Relaxed structures from a DFT study of As on C's site next to a vacancy of C in C (Fd-3m)

They can include metastable forms and reference structures, such as a clean host or a free molecule. Learned potentials proposed many of the starting structures, and made any amorphous part.

A periodic cell (AsC254, charge +1, net moment 2 μB), relaxed in HSE06:
255
Lattice="-7.0907 7.0907 7.0907 7.0907 -7.0907 7.0907 7.0907 7.0907 -7.0907" pbc="T T T"
C 4.445 6.203 -4.446
C 5.332 5.32 -3.559
C 3.57 7.097 -3.571
C 7.092 3.554 -3.539
C 6.207 2.66 -2.657
C 9.747 2.665 -2.651
C 4.457 4.426 -2.684
C 7.978 4.437 -2.655
C 2.703 6.205 -2.693
C 6.21 6.206 -2.662
C 4.442 7.983 -2.664
C 2.663 9.755 -2.658
C 7.089 1.775 -1.768
C 5.322 3.547 -1.777
C 8.861 3.549 -1.767
C 3.579 5.317 -1.817
C 7.092 5.321 -1.772
C 1.901 7.127 -1.809
C 5.326 7.096 -1.777
C 3.57 8.889 -1.778
C 1.773 10.637 -1.771
C 2.695 4.396 -1.015
C 2.657 0.886 -0.887
C 6.201 0.889 -0.884
C 11.507 2.645 -0.885
C 4.427 2.663 -0.895
C 7.975 2.66 -0.883
C 6.205 4.433 -0.887
C 9.747 4.432 -0.883
C 4.442 6.21 -0.891
C 2.703 8.012 -0.887
C 0.89 9.749 -0.881
As 1.329 5.761 -0.443
C 3.545 0.002 0.002
C 7.088 0.002 0.003
C 1.767 1.773 -0.004
C 5.312 1.778 0.001
C 8.86 1.772 0.002
C 12.394 1.758 -0.001
C 7.088 3.546 0.002
C 10.629 3.542 0.002
C 3.52 3.57 -0.018
C 5.317 5.323 -0.004
C 8.862 5.317 0.001
C 3.579 7.135 0.001
C 1.777 8.874 0.005
C 0.001 10.637 0.001
C -0.037 7.127 0.13
C 2.66 -0.884 0.888
C 6.204 -0.884 0.889
C 0.885 0.886 0.885
C 4.429 0.892 0.888
C 7.974 0.886 0.889
C 11.516 0.878 0.885
C 2.643 2.676 0.871
C 6.198 2.662 0.888
C 9.745 2.657 0.888
C 0.756 4.396 0.923
C 4.414 4.447 0.871
C 7.974 4.43 0.888
C -0.922 6.205 0.931
C 6.205 6.205 0.885
C 2.695 6.334 0.923
C 0.885 8.012 0.931
C 4.457 8.002 0.892
C -0.886 9.755 0.891
C 2.663 9.758 0.891
C 0.888 11.525 0.886
C 1.754 3.571 1.748
C 3.52 5.336 1.748
C 3.548 -1.77 1.776
C 7.092 -1.773 1.772
C 1.774 0.002 1.773
C 5.32 0.001 1.779
C 8.864 -0.001 1.772
C 12.414 -0.002 1.765
C -0.005 1.768 1.772
C 3.539 1.784 1.767
C 7.089 1.77 1.779
C 10.633 1.772 1.77
C 8.861 3.542 1.776
C 5.306 3.551 1.767
C -0.045 5.317 1.808
C 7.088 5.316 1.773
C -1.799 7.097 1.798
C 1.773 7.135 1.808
C 5.322 7.095 1.772
C -0.006 8.889 1.798
C 3.55 8.875 1.779
C -1.772 10.639 1.771
C 1.774 10.643 1.777
C 0.004 12.41 1.769
C 2.643 4.447 2.642
C 2.66 -2.655 2.661
C 0.889 -0.884 2.658
C 4.436 -0.885 2.664
C 7.981 -0.891 2.66
C -0.885 0.884 2.658
C 2.66 0.892 2.657
C 6.209 0.881 2.67
C 9.753 0.885 2.655
C 0.876 2.663 2.655
C 4.428 2.663 2.656
C 7.975 2.654 2.664
C 11.516 2.656 2.662
C -0.912 4.426 2.685
C 6.198 4.43 2.657
C 9.745 4.431 2.661
C -2.674 6.203 2.673
C 0.881 6.21 2.67
C 4.427 6.214 2.655
C 7.975 6.201 2.658
C -0.892 7.983 2.67
C 2.664 8.002 2.685
C 0.887 9.764 2.673
C -0.879 11.524 2.654
C 3.542 -3.543 3.547
C 1.774 -1.769 3.547
C 5.322 -1.782 3.55
C 8.868 -1.778 3.535
C 0.003 0.001 3.544
C 3.55 0.001 3.548
C -1.768 1.775 3.543
C 1.773 1.778 3.541
C 5.321 1.769 3.549
C 8.872 1.769 3.55
C -3.548 3.548 3.547
C 7.089 3.54 3.548
C 3.539 3.551 3.535
C 1.767 5.323 3.545
C 5.312 5.317 3.54
C 8.86 5.316 3.547
C 7.089 7.087 3.544
C 5.315 8.858 3.543
C 7.106 -0.016 3.563
C -0.005 3.547 3.55
C -1.787 5.32 3.56
C -0.005 7.096 3.554
C 3.544 7.095 3.55
C -1.776 8.866 3.551
C 1.771 8.877 3.56
C 4.426 -2.663 4.433
C 7.976 -2.703 4.397
C 2.661 -0.884 4.432
C 0.888 0.889 4.429
C 4.442 0.881 4.438
C 6.209 2.648 4.438
C -0.885 2.66 4.435
C 2.66 2.662 4.426
C -2.665 4.434 4.44
C 0.885 4.433 4.433
C 4.429 4.43 4.426
C 7.974 4.43 4.432
C -0.891 6.206 4.439
C 2.657 6.205 4.433
C 6.201 6.202 4.429
C -2.661 7.974 4.434
C 0.884 7.981 4.439
C 4.43 7.975 4.435
C 6.229 -0.904 4.457
C 7.994 0.861 4.457
C 5.292 -3.57 5.312
C 8.864 -3.58 5.274
C 7.054 -1.902 5.282
C 3.544 -1.773 5.32
C 1.774 0.002 5.317
C 5.334 -0.016 5.334
C 0.003 1.775 5.317
C 3.55 1.77 5.317
C 7.106 1.756 5.334
C 1.774 3.546 5.316
C 5.32 3.54 5.317
C -1.768 3.554 5.32
C -3.55 5.32 5.323
C 0 5.321 5.321
C 3.544 5.316 5.316
C 7.088 5.316 5.317
C -1.775 7.092 5.322
C 1.769 7.09 5.321
C 5.316 7.087 5.317
C -3.547 8.859 5.314
C 3.537 8.858 5.32
C 7.971 -4.442 6.199
C 6.169 -2.703 6.204
C 0.887 -0.885 6.204
C 4.432 -0.891 6.209
C -0.88 0.89 6.203
C 2.661 0.886 6.203
C 6.229 0.861 6.223
C -2.646 2.674 6.206
C 0.889 2.66 6.203
C 4.436 2.654 6.204
C -4.433 4.434 6.207
C -0.883 4.437 6.206
C 2.66 4.43 6.202
C 6.204 4.43 6.203
C -2.661 6.206 6.208
C 0.885 6.205 6.206
C 4.43 6.201 6.203
C 7.976 6.203 6.204
C 2.653 7.973 6.206
C 6.2 7.971 6.203
C 7.046 -3.58 7.092
C 5.307 -1.778 7.096
C 0.002 0 7.088
C 3.544 -0.001 7.092
C -1.759 1.787 7.09
C 1.774 1.772 7.088
C 5.322 1.769 7.1
C 0.004 3.549 7.09
C 3.548 3.542 7.089
C -3.542 3.552 7.093
C -5.318 5.319 7.092
C -1.772 5.321 7.093
C 1.773 5.317 7.09
C 5.319 5.316 7.088
C 3.541 7.086 7.09
C 7.091 7.089 7.088
C 6.179 -4.458 7.983
C 4.423 -2.664 7.982
C 2.656 -0.889 7.977
C 0.887 0.883 7.972
C 4.426 0.885 7.982
C -0.879 2.665 7.975
C 2.66 2.657 7.973
C -2.658 4.436 7.979
C 0.888 4.432 7.975
C 4.433 4.431 7.973
C 2.658 6.202 7.975
C 6.208 6.203 7.972
C 5.306 -3.551 8.869
C 3.538 -1.774 8.867
C 1.771 -0.005 8.86
C 0.001 1.767 8.856
C 3.542 1.772 8.862
C -1.772 3.547 8.861
C 1.774 3.542 8.857
C 3.548 5.317 8.857
C -0.884 0.884 9.749
C 2.656 0.878 9.744
C 0.887 2.645 9.735
C 4.434 2.656 9.744
C -0.886 4.428 9.745
C 2.663 4.427 9.742
C -2.657 2.665 9.753
C 3.537 -0.002 10.642
C 1.771 1.758 10.623
C -0.006 3.52 10.611
C 3.55 3.54 10.625
C 2.653 -0.888 11.526
C 0.884 0.88 11.519
C -0.892 2.648 11.517
C 2.664 2.633 11.498
C 1.769 -0.002 12.41
C -0.005 1.764 12.404

A periodic cell (AsC254, net moment 1 μB), relaxed in HSE06:
255
Lattice="-7.0907 7.0907 7.0907 7.0907 -7.0907 7.0907 7.0907 7.0907 -7.0907" pbc="T T T"
C 7.075 5.332 -5.317
C 6.197 4.435 -4.43
C 9.702 4.463 -4.424
C 3.543 3.548 -3.543
C 7.082 3.55 -3.54
C 10.509 3.555 -3.519
C 5.314 5.32 -3.544
C 8.838 5.341 -3.542
C 3.543 7.091 -3.543
C 6.196 2.661 -2.654
C 4.428 4.436 -2.655
C 7.964 4.437 -2.652
C 2.657 6.207 -2.653
C 6.201 6.206 -2.661
C 4.432 7.979 -2.66
C 2.66 9.75 -2.66
C 9.698 2.667 -2.619
C 3.543 1.776 -1.773
C 7.073 1.773 -1.756
C 10.628 1.77 -1.762
C 5.313 3.547 -1.77
C 3.545 5.325 -1.767
C 7.085 5.321 -1.77
C 1.778 7.097 -1.761
C 5.323 7.093 -1.778
C 3.55 8.869 -1.772
C 8.835 3.548 -1.744
C 2.658 0.89 -0.887
C 6.194 0.889 -0.879
C 9.744 0.883 -0.878
C 13.294 0.882 -0.881
C 4.427 2.662 -0.884
C 7.959 2.659 -0.869
C 11.517 2.654 -0.887
C 2.657 4.44 -0.883
C 6.2 4.431 -0.884
C 9.743 4.43 -0.881
C 0.889 6.209 -0.883
C 4.438 6.214 -0.88
C 2.675 7.993 -0.868
C 0.889 9.758 -0.883
C -0.002 0.002 0.003
C 3.543 0.005 -0.003
C 7.088 0.001 0.003
C 10.633 -0.003 0.007
C 1.77 1.775 -0.002
C 5.311 1.774 0.005
C 8.858 1.771 0.007
C 12.407 1.773 0.001
C 3.543 3.549 0.001
C 7.083 3.543 0.01
C 10.634 3.544 0.001
C 1.779 5.333 0.007
C 5.322 5.316 0.001
C 0.011 7.097 0.006
C 3.568 7.122 0.027
C 1.796 8.883 0.024
C 2.619 9.88 0.847
C 2.655 -0.881 0.883
C 9.748 -0.888 0.89
C 13.286 -0.881 0.889
C 0.885 0.89 0.885
C 4.428 0.887 0.888
C 7.974 0.885 0.891
C 11.519 0.887 0.889
C 2.657 2.662 0.885
C 6.199 2.659 0.893
C 9.749 2.656 0.889
C 0.889 4.44 0.885
C 4.431 4.434 0.889
C 7.982 4.424 0.889
C -0.881 6.207 0.885
C 2.676 6.23 0.903
C 6.228 6.182 0.883
C 0.904 7.993 0.903
C 4.557 7.968 0.859
C -0.888 9.75 0.888
C 0.86 11.546 0.882
C 10.633 -1.774 1.776
C 1.769 0.005 1.771
C 5.315 -0.002 1.772
C 8.859 -0.003 1.775
C 12.403 0.004 1.774
C -0.001 1.776 1.771
C 3.544 1.774 1.772
C 7.088 1.77 1.776
C 10.634 1.772 1.774
C -1.771 3.548 1.77
C 1.773 3.549 1.771
C 5.316 3.545 1.776
C 8.866 3.54 1.774
C 0.005 5.325 1.773
C 3.55 5.324 1.778
C 7.104 5.304 1.773
C -1.771 7.091 1.771
C 1.799 7.122 1.796
C 5.364 7.06 1.765
C 0 8.869 1.778
C -1.776 10.636 1.775
C 1.738 10.679 1.772
As 3.988 9.307 2.216
C 9.747 -2.659 2.661
C 0.871 -0.872 2.659
C 4.426 -0.892 2.654
C 7.971 -0.893 2.659
C 11.518 -0.885 2.661
C -0.891 0.892 2.658
C 2.66 0.887 2.656
C 6.203 0.883 2.661
C 9.747 0.885 2.661
C -2.659 2.66 2.658
C 0.888 2.662 2.655
C 4.432 2.659 2.66
C 7.977 2.656 2.661
C -0.883 4.436 2.656
C 2.661 4.434 2.659
C 6.207 4.427 2.66
C 0.892 6.214 2.666
C 4.435 6.202 2.663
C 6.238 7.935 2.659
C -0.888 7.979 2.66
C -2.661 9.751 2.66
C 0.875 9.753 2.667
C 2.631 7.968 2.785
C 5.3 -1.798 3.528
C 8.857 -1.775 3.547
C -0.006 0.008 3.542
C 3.544 -0.002 3.543
C 7.087 -0.007 3.546
C -1.774 1.776 3.543
C 1.777 1.774 3.539
C 5.319 1.77 3.547
C 8.863 1.771 3.547
C -3.543 3.545 3.543
C 0.002 3.547 3.541
C 3.548 3.545 3.544
C 7.091 3.542 3.546
C -1.772 5.32 3.541
C 1.774 5.316 3.55
C 5.321 5.314 3.549
C -1.776 8.867 3.545
C -0.006 7.093 3.551
C 3.537 7.06 3.592
C 5.357 8.734 3.585
C 1.732 8.855 3.597
C 9.747 -4.429 4.432
C 4.408 -2.69 4.405
C 7.965 -2.665 4.426
C 2.654 -0.884 4.43
C 6.197 -0.901 4.425
C 0.893 0.889 4.422
C 4.433 0.883 4.431
C 7.978 0.884 4.437
C -0.882 2.661 4.424
C 2.665 2.659 4.426
C 6.206 2.657 4.434
C -2.658 4.435 4.425
C 0.888 4.431 4.428
C 4.433 4.427 4.435
C 7.977 4.43 4.429
C -0.889 6.206 4.429
C 6.209 6.195 4.437
C -2.661 7.982 4.428
C 2.655 6.182 4.456
C 4.431 7.935 4.466
C 0.857 7.975 4.46
C 5.301 -3.561 5.3
C 8.858 -3.543 5.316
C 3.538 -1.782 5.311
C 7.086 -1.776 5.314
C 1.775 0.001 5.316
C 5.318 -0.007 5.315
C 0.016 1.773 5.3
C 3.548 1.77 5.316
C 7.094 1.772 5.322
C -1.768 3.55 5.31
C 1.782 3.543 5.311
C 5.318 3.542 5.319
C 8.863 3.55 5.313
C -3.545 5.332 5.303
C 0.002 5.321 5.313
C 3.545 5.304 5.332
C 7.092 5.313 5.32
C -5.316 7.093 5.317
C -1.776 7.099 5.313
C 1.765 7.086 5.331
C 5.322 7.068 5.344
C 7.972 -4.43 6.2
C 6.198 -2.665 6.193
C 0.891 -0.888 6.202
C 4.431 -0.893 6.198
C -0.859 0.884 6.176
C 2.663 0.885 6.202
C 6.209 0.884 6.206
C -2.652 2.662 6.193
C 0.903 2.659 6.187
C 4.433 2.656 6.205
C -0.88 4.437 6.192
C 2.661 4.424 6.21
C 6.201 4.43 6.205
C -4.437 4.455 6.178
C -2.66 6.219 6.19
C 0.883 6.202 6.21
C 4.43 6.191 6.219
C 7.088 -3.543 7.085
C 1.775 -1.774 7.093
C 5.319 -1.775 7.085
C 0.012 -0.005 7.084
C 3.547 -0.003 7.087
C -1.722 1.765 7.051
C 1.779 1.771 7.086
C 5.32 1.771 7.09
C 0.028 3.548 7.063
C 3.546 3.54 7.094
C 7.085 3.55 7.091
C -3.546 3.588 7.056
C -5.324 5.328 7.085
C -1.77 5.341 7.066
C 1.774 5.317 7.093
C 5.315 5.313 7.099
C -0.847 2.667 7.926
C -2.652 4.463 7.93
C 6.204 -4.429 7.975
C 4.433 -2.659 7.975
C 2.662 -0.888 7.976
C 0.894 0.883 7.972
C 4.433 0.885 7.975
C 2.661 2.656 7.977
C 0.891 4.43 7.971
C 4.43 4.428 7.982
C -0.888 6.207 7.973
C -1.746 3.555 8.737
C 3.548 -1.774 8.861
C 1.779 -0.003 8.861
C 0.01 1.77 8.856
C 3.546 1.772 8.862
C 1.773 3.544 8.862
C -3.55 5.321 8.859
C -0.007 5.309 8.856
C 2.663 -2.663 9.748
C 0.9 -0.9 9.748
C 4.433 -0.885 9.746
C 2.661 0.887 9.747
C 0.885 2.654 9.745
C -0.914 4.4 9.726
C 1.78 -1.778 10.634
C 0.025 -0.023 10.64
C 3.546 0.004 10.631
C 1.773 1.773 10.635
C -0.019 3.529 10.62
C 2.661 -0.881 11.514
C 0.891 0.882 11.522
C -0.911 2.639 11.498
C -0.004 1.765 12.405
C 0.884 -0.881 13.293

A periodic cell (AsC254, charge -1), relaxed in HSE06:
255
Lattice="-7.0907 7.0907 7.0907 7.0907 -7.0907 7.0907 7.0907 7.0907 -7.0907" pbc="T T T"
C 7.073 5.335 -5.318
C 6.197 4.436 -4.43
C 9.699 4.467 -4.422
C 7.084 3.549 -3.542
C 10.508 3.561 -3.531
C 5.313 5.32 -3.544
C 3.542 7.092 -3.542
C 6.198 2.661 -2.655
C 4.428 4.436 -2.656
C 7.964 4.438 -2.653
C 2.656 6.207 -2.652
C 6.2 6.207 -2.661
C 4.431 7.979 -2.658
C 2.66 9.751 -2.658
C 9.699 2.669 -2.624
C 3.542 1.777 -1.774
C 7.073 1.773 -1.756
C 10.63 1.768 -1.767
C 5.313 3.547 -1.771
C 3.545 5.325 -1.766
C 7.085 5.32 -1.771
C 1.779 7.099 -1.758
C 5.323 7.093 -1.776
C 3.55 8.869 -1.768
C 8.836 3.547 -1.747
C 2.657 0.89 -0.888
C 6.194 0.89 -0.88
C 9.745 0.883 -0.88
C 13.293 0.881 -0.883
C 4.427 2.662 -0.885
C 7.96 2.66 -0.87
C 11.516 2.654 -0.89
C 2.656 4.439 -0.884
C 6.2 4.431 -0.884
C 9.744 4.431 -0.883
C 0.889 6.209 -0.882
C 4.437 6.213 -0.878
C 2.676 7.995 -0.862
C 0.894 9.756 -0.878
C 3.543 0.006 -0.004
C 7.088 0.002 0.003
C 10.633 -0.003 0.006
C 1.768 1.776 -0.003
C 5.311 1.774 0.005
C 8.859 1.771 0.006
C 12.406 1.773 -0.001
C 3.542 3.549 0.001
C 7.083 3.543 0.009
C 10.635 3.544 -0.001
C 1.779 5.333 0.008
C 5.322 5.315 0.002
C 0.013 7.099 0.008
C 3.572 7.122 0.031
C 1.802 8.891 0.031
C 2.654 -0.88 0.883
C 6.202 -0.882 0.881
C 9.747 -0.888 0.89
C 13.285 -0.88 0.889
C 0.884 0.89 0.885
C 4.428 0.888 0.887
C 7.974 0.885 0.89
C 11.518 0.888 0.888
C 2.656 2.662 0.885
C 6.199 2.658 0.892
C 9.75 2.656 0.888
C 0.888 4.439 0.885
C 4.431 4.433 0.888
C 7.983 4.423 0.889
C -0.88 6.207 0.885
C 2.676 6.229 0.904
C 6.23 6.179 0.886
C 0.91 7.995 0.904
C 4.558 7.963 0.872
C -0.886 9.751 0.888
C 2.643 9.878 0.872
C 0.859 11.549 0.886
C 3.54 -1.767 1.768
C 10.633 -1.774 1.776
C 1.768 0.006 1.771
C 5.315 -0.001 1.772
C 8.859 -0.003 1.776
C 12.402 0.005 1.774
C -0.002 1.777 1.77
C 3.544 1.774 1.772
C 7.088 1.771 1.776
C 10.634 1.772 1.774
C 1.772 3.549 1.771
C 5.316 3.544 1.776
C 8.867 3.54 1.774
C 0.005 5.325 1.773
C 3.55 5.323 1.778
C 7.106 5.302 1.772
C -1.77 7.092 1.771
C 1.802 7.122 1.8
C 5.367 7.056 1.763
C 0.003 8.869 1.778
C -1.775 10.636 1.776
C 1.736 10.686 1.763
As 3.988 9.307 2.216
C 9.746 -2.659 2.661
C 0.869 -0.87 2.659
C 4.425 -0.89 2.653
C 7.97 -0.892 2.658
C 11.518 -0.885 2.662
C -0.892 0.893 2.658
C 2.659 0.888 2.656
C 6.203 0.883 2.661
C 9.747 0.885 2.662
C -2.659 2.66 2.658
C 0.887 2.662 2.655
C 4.432 2.658 2.66
C 7.978 2.656 2.662
C -0.884 4.436 2.656
C 2.66 4.433 2.66
C 6.207 4.426 2.661
C 0.894 6.213 2.665
C 4.436 6.199 2.664
C 6.239 7.927 2.669
C -0.886 7.979 2.66
C -2.661 9.751 2.66
C 0.88 9.755 2.664
C 2.643 7.963 2.786
C 10.633 -3.543 3.547
C 5.299 -1.797 3.528
C 8.856 -1.775 3.547
C 1.746 -1.746 3.546
C -0.007 0.01 3.542
C 3.544 -0.001 3.543
C 7.087 -0.007 3.547
C -1.774 1.776 3.544
C 1.777 1.774 3.539
C 5.319 1.77 3.547
C 8.863 1.771 3.549
C -3.543 3.545 3.544
C 0.001 3.547 3.542
C 3.548 3.544 3.544
C 7.092 3.542 3.547
C -1.772 5.32 3.542
C 5.321 5.312 3.549
C -1.775 8.867 3.544
C 1.773 5.315 3.551
C -0.005 7.093 3.551
C 3.535 7.056 3.595
C 5.332 8.736 3.56
C 1.736 8.854 3.595
C 9.746 -4.429 4.431
C 4.403 -2.689 4.401
C 7.962 -2.666 4.424
C 2.653 -0.882 4.43
C 6.196 -0.9 4.424
C 0.892 0.89 4.422
C 4.433 0.883 4.431
C 7.979 0.885 4.439
C -0.883 2.661 4.426
C 2.664 2.658 4.427
C 6.207 2.656 4.435
C -2.658 4.436 4.426
C 0.888 4.431 4.429
C 4.433 4.426 4.436
C 7.978 4.429 4.43
C -0.889 6.207 4.429
C 6.21 6.193 4.438
C -2.661 7.984 4.427
C 2.657 6.179 4.458
C 4.441 7.927 4.467
C 0.859 7.977 4.458
C 5.299 -3.563 5.294
C 8.856 -3.543 5.315
C 3.539 -1.781 5.31
C 7.086 -1.776 5.314
C 1.775 0.002 5.316
C 5.319 -0.007 5.315
C 0.015 1.773 5.302
C 3.548 1.771 5.317
C 7.096 1.774 5.324
C -1.77 3.549 5.312
C 1.781 3.543 5.312
C 5.319 3.542 5.32
C 8.864 3.551 5.314
C -3.547 5.335 5.302
C 0.001 5.32 5.313
C 3.544 5.302 5.334
C 7.092 5.313 5.32
C -1.777 7.1 5.312
C 1.766 7.085 5.33
C 5.318 7.065 5.344
C 7.97 -4.432 6.198
C 6.196 -2.666 6.19
C 0.891 -0.888 6.202
C 4.43 -0.892 6.198
C -0.861 0.886 6.178
C 2.662 0.885 6.203
C 6.21 0.885 6.207
C -2.655 2.664 6.199
C 0.902 2.66 6.188
C 4.433 2.656 6.206
C -0.881 4.438 6.192
C 2.661 4.423 6.211
C 6.202 4.429 6.207
C -4.433 4.458 6.178
C -2.66 6.221 6.188
C 0.883 6.203 6.21
C 4.431 6.189 6.221
C 7.088 -7.087 7.092
C 7.087 -3.543 7.084
C 1.775 -1.775 7.092
C 5.319 -1.775 7.084
C 0.011 -0.006 7.085
C 3.548 -0.003 7.087
C -1.724 1.763 7.055
C 1.778 1.771 7.087
C 5.321 1.771 7.091
C 0.025 3.547 7.065
C 3.545 3.54 7.095
C -3.556 3.596 7.055
C 7.086 3.551 7.092
C -5.325 5.33 7.085
C -1.773 5.345 7.065
C 1.773 5.316 7.094
C 5.314 5.312 7.1
C -0.852 2.669 7.927
C -2.65 4.467 7.927
C 6.203 -4.429 7.974
C 4.433 -2.659 7.974
C 2.662 -0.888 7.976
C 0.891 0.883 7.973
C 4.433 0.885 7.975
C 2.66 2.656 7.978
C 0.889 4.431 7.972
C 4.43 4.427 7.983
C -1.759 3.561 8.736
C 5.319 -3.543 8.861
C 3.548 -1.774 8.861
C 1.778 -0.003 8.862
C 0.005 1.768 8.859
C 3.545 1.772 8.863
C 1.771 3.544 8.863
C -0.009 5.31 8.858
C 2.664 -2.663 9.749
C 4.433 -0.885 9.746
C 2.66 0.888 9.747
C 0.881 2.654 9.744
C -0.918 4.401 9.722
C 0.902 -0.902 9.75
C 1.781 -1.779 10.633
C 0.025 -0.026 10.637
C 3.545 0.005 10.63
C 1.771 1.773 10.634
C -0.025 3.528 10.618
C 2.661 -0.88 11.513
C 0.889 0.881 11.521
C -0.918 2.632 11.492
C 1.773 0.004 12.407
C -0.009 1.767 12.4
C 0.884 -0.881 13.293
